Relaxed structures: P-1 Nb2Se9(010) on C2/m AlNbO4(001)

1 cell of Nb2Se9(010) on 3 of AlNbO4(001), with [001] along [1-30]; the film is strained by +0.8% and −2.4% in the plane and +1.0% along its normal. The learned potential PET-MAD placed the film on the substrate, for up to three pairs of terminations. DFT then relaxed up to 6 Å on each side of the interface, with the rest of the substrate held and the rest of the film rigid, and the same atoms of each slab alone.

The interface (18 Al, 30 Nb, 72 O and 54 Se atoms), relaxed in r2SCAN+rVV10:
174
Lattice="-5.6323 -6.0536 0 5.6323 -6.0536 0 0 0 57.6" pbc="T T F"
O -1.879 -10.065 7.036
O 1.876 -10.065 7.036
O -0.001 -4.011 7.036
O -3.755 -7.833 7.169
O 0 -7.834 7.169
O 3.755 -7.834 7.169
O -1.877 -6.278 7.292
O 1.878 -6.278 7.292
O 0 -0.225 7.292
Al -1.877 -8.267 7.416
Al 1.878 -8.267 7.416
Al 0.001 -2.213 7.416
Nb -3.755 -5.75 7.683
Nb -0.001 -5.75 7.683
Nb 3.754 -5.75 7.683
O -1.879 -8.369 9.206
O 1.876 -8.369 9.206
O -0.001 -2.315 9.206
O -3.756 -5.618 9.471
O -0.001 -5.618 9.471
O 3.754 -5.618 9.471
Nb -1.88 -8.224 10.989
Nb 1.875 -8.224 10.989
Nb -0.003 -2.171 10.989
O -3.756 -7.699 11.187
O -0.002 -7.699 11.187
O 3.753 -7.699 11.187
Al -3.755 -5.762 11.322
Al 0 -5.762 11.322
Al 3.755 -5.762 11.322
O -1.877 -6.107 11.545
O 1.878 -6.106 11.545
O 0.001 -0.053 11.545
O -1.879 -9.992 11.577
O 1.876 -9.992 11.577
O -0.001 -3.939 11.577
O -1.877 -8.058 13.271
O 1.877 -8.058 13.271
O -3.755 -5.881 13.303
O 0 -5.881 13.303
O 3.755 -5.881 13.303
O 0 -2.005 13.271
Al -1.877 -6.231 13.513
Al 1.877 -6.231 13.513
Al 0 -0.178 13.513
O 0 -10.35 13.681
O -1.877 -4.296 13.681
O 1.877 -4.296 13.681
Nb -1.877 -9.824 13.888
Nb 1.877 -9.824 13.888
Nb 0 -3.77 13.888
O -1.877 -6.386 15.339
O 1.877 -6.386 15.339
O 0 -0.332 15.339
O -1.877 -9.683 15.675
O 1.877 -9.683 15.675
O 0 -3.629 15.675
Nb -1.877 -6.245 17.127
Nb 1.877 -6.245 17.127
Nb 0 -0.191 17.127
O -3.755 -5.719 17.333
O 0 -5.719 17.333
O 3.755 -5.719 17.333
Al -1.877 -9.837 17.502
Al 1.877 -9.837 17.502
Al 0 -3.784 17.502
O 0 -10.188 17.712
O -1.877 -8.01 17.743
O 1.877 -8.01 17.743
O -1.877 -4.134 17.712
O 1.877 -4.134 17.712
O 0 -1.957 17.743
O -1.882 -6.09 19.45
O 1.872 -6.082 19.413
O 0.004 -0.019 19.415
O 1.882 -9.958 19.454
O -1.883 -9.948 19.503
O 0.005 -3.896 19.457
Al 0 -10.311 19.709
Al 1.862 -4.266 19.736
Al -1.861 -4.247 19.657
O -1.865 -2.305 19.78
O -0.017 -8.372 19.874
O 1.877 -2.318 19.913
Nb 1.885 -7.859 19.984
Nb -1.886 -7.843 20.093
Nb -0.009 -1.774 20.055
O 0.089 -10.505 21.54
O 1.804 -4.496 21.549
O -1.794 -4.356 21.478
O 1.953 -7.808 21.762
O -0.082 -1.513 21.829
O -1.891 -7.637 21.905
Nb -1.704 -4.136 23.245
Nb 0.054 -10.415 23.337
Nb 1.932 -4.522 23.378
Al 1.918 -7.995 23.538
O 3.763 -4.097 23.494
O 0.21 -3.424 23.494
O 2.01 -9.921 23.631
Al -1.402 -7.487 23.632
O 0.134 -8.338 23.742
Al -0.234 -1.667 23.674
O 1.842 -6.246 23.882
O -1.241 -5.757 23.925
O -1.925 -2.156 23.858
O -5.412 -6.073 24.003
O -2.605 -7.9 24.818
Se 1.386 -4.333 26.137
Se -0.513 -9.78 26.245
Se 0.243 -2.308 26.429
Nb -2.813 -8.226 26.675
Se -0.965 -6.573 27.538
Se -0.393 -11.382 27.952
Se -3.389 -6.153 27.985
Se -3.091 -3.339 27.971
Se 2.099 -7.077 28.071
Nb 0.052 -8.8 28.663
Se -2.527 -9.355 29.052
Se -0.595 -1.489 30.186
Se 0.247 -3.982 30.287
Nb 2.458 -8.194 30.375
Se 0.005 -7.427 30.968
Se 0.404 -9.712 31.087
Se 3.223 -5.845 31.139
Se -1.916 -4.365 31.257
Se -3.333 -7.891 32.435
Nb -0.2 -2.695 32.544
Se 3.08 -7.404 32.907
Se -4.832 -6.527 33.556
Se 0.552 -4.876 33.825
Se -1.741 -10.056 34.491
Nb 1.535 -2.659 34.843
Se -0.96 -3.523 34.949
Se -2.38 -7.046 36.137
Se 1.333 -10.028 36.334
Se 0.935 -7.74 36.303
Se 3.762 -5.558 36.264
Nb -1.08 -9.241 37.048
Se 1.107 -1.343 37.094
Se 1.946 -3.837 37.226
Se -1.809 -2.172 38.513
Se -0.97 -4.663 38.645
Nb 1.219 -8.863 38.695
Se -0.793 -10.364 39.436
Se -1.192 -8.079 39.411
Se 2.025 -6.497 39.488
Se -3.113 -5.017 39.606
Se 1.102 -2.49 40.785
Nb -1.398 -3.347 40.893
Se 1.883 -8.056 41.256
Se -0.397 -1.126 41.905
Se -0.645 -5.528 42.174
Se 2.694 -4.654 42.84
Nb 0.338 -3.311 43.192
Se -2.158 -4.176 43.298
Se -3.578 -7.698 44.487
Se 2.565 -6.21 44.613
Se 0.136 -10.68 44.683
Se -0.262 -8.393 44.652
Nb 3.335 -3.853 45.377
Se -0.071 -2.037 45.472
Se 0.737 -4.502 45.555
Se 2.705 -8.728 46.498
Nb 0.015 -9.408 47.066
Se 3.683 -5.063 47.659
Se -2.466 -8.833 47.775
Se -2.123 -6.021 47.81
Se 0.421 -6.842 47.874
Se -4.501 -5.49 48.377
Nb -2.708 -3.669 48.666
Se -0.25 -3.595 49.245
Se 0.607 -8.538 49.507
Se -1.658 -2.082 50.324

The strained slab of P-1 Nb2Se9(010) alone (12 Nb and 54 Se atoms), relaxed in r2SCAN+rVV10:
66
Lattice="-5.6323 -6.0536 0 5.6323 -6.0536 0 0 0 38.4" pbc="T T F"
Se 1.861 -4.087 6.717
Se -0.443 -9.682 7.525
Se 0.406 -2.633 7.795
Nb -2.763 -8.513 8.366
Se -0.922 -6.746 8.57
Se -0.236 -11.421 9.136
Se -3.378 -6.146 9.124
Se -3 -3.317 9.336
Se 2.122 -7.078 9.455
Nb 0.123 -8.847 9.94
Se 3.139 -3.431 10.535
Se -0.567 -1.517 11.53
Se 0.244 -4.006 11.642
Nb 2.482 -8.215 11.741
Se -0.014 -7.455 12.235
Se 0.42 -9.736 12.44
Se 3.239 -5.869 12.492
Se -1.9 -4.389 12.61
Se -3.317 -7.915 13.788
Nb -0.184 -2.718 13.897
Se 3.096 -7.428 14.26
Se -4.816 -6.551 14.909
Se 0.568 -4.9 15.178
Se -1.725 -10.079 15.844
Nb 1.552 -2.683 16.196
Se -0.944 -3.547 16.302
Se -2.364 -7.07 17.49
Se 3.778 -5.582 17.617
Se 1.35 -10.052 17.687
Se 0.952 -7.764 17.656
Nb -1.064 -9.264 18.401
Se 1.123 -1.367 18.447
Se 1.963 -3.861 18.579
Se -1.793 -2.196 19.866
Nb 1.235 -8.886 20.048
Se -0.954 -4.687 19.998
Se -0.777 -10.388 20.789
Se -1.176 -8.103 20.764
Se 2.041 -6.521 20.841
Se -3.097 -5.041 20.959
Se 1.118 -2.514 22.137
Nb -1.381 -3.371 22.246
Se 1.899 -8.08 22.609
Se -0.38 -1.149 23.258
Se -0.629 -5.552 23.527
Se 2.71 -4.678 24.193
Nb 0.354 -3.335 24.545
Se -2.141 -4.2 24.651
Se -3.562 -7.722 25.84
Se 0.152 -10.704 26.036
Se -0.246 -8.416 26.005
Se 2.581 -6.234 25.966
Nb 3.351 -3.877 26.73
Se -0.055 -2.06 26.825
Se 0.753 -4.526 26.908
Se 2.721 -8.752 27.852
Nb 0.031 -9.432 28.419
Se 3.699 -5.087 29.012
Se -2.45 -8.857 29.128
Se 0.437 -6.866 29.227
Se -2.107 -6.044 29.163
Se -4.485 -5.514 29.73
Nb -2.692 -3.693 30.02
Se -0.234 -3.618 30.598
Se 0.624 -8.562 30.86
Se -1.642 -2.106 31.677
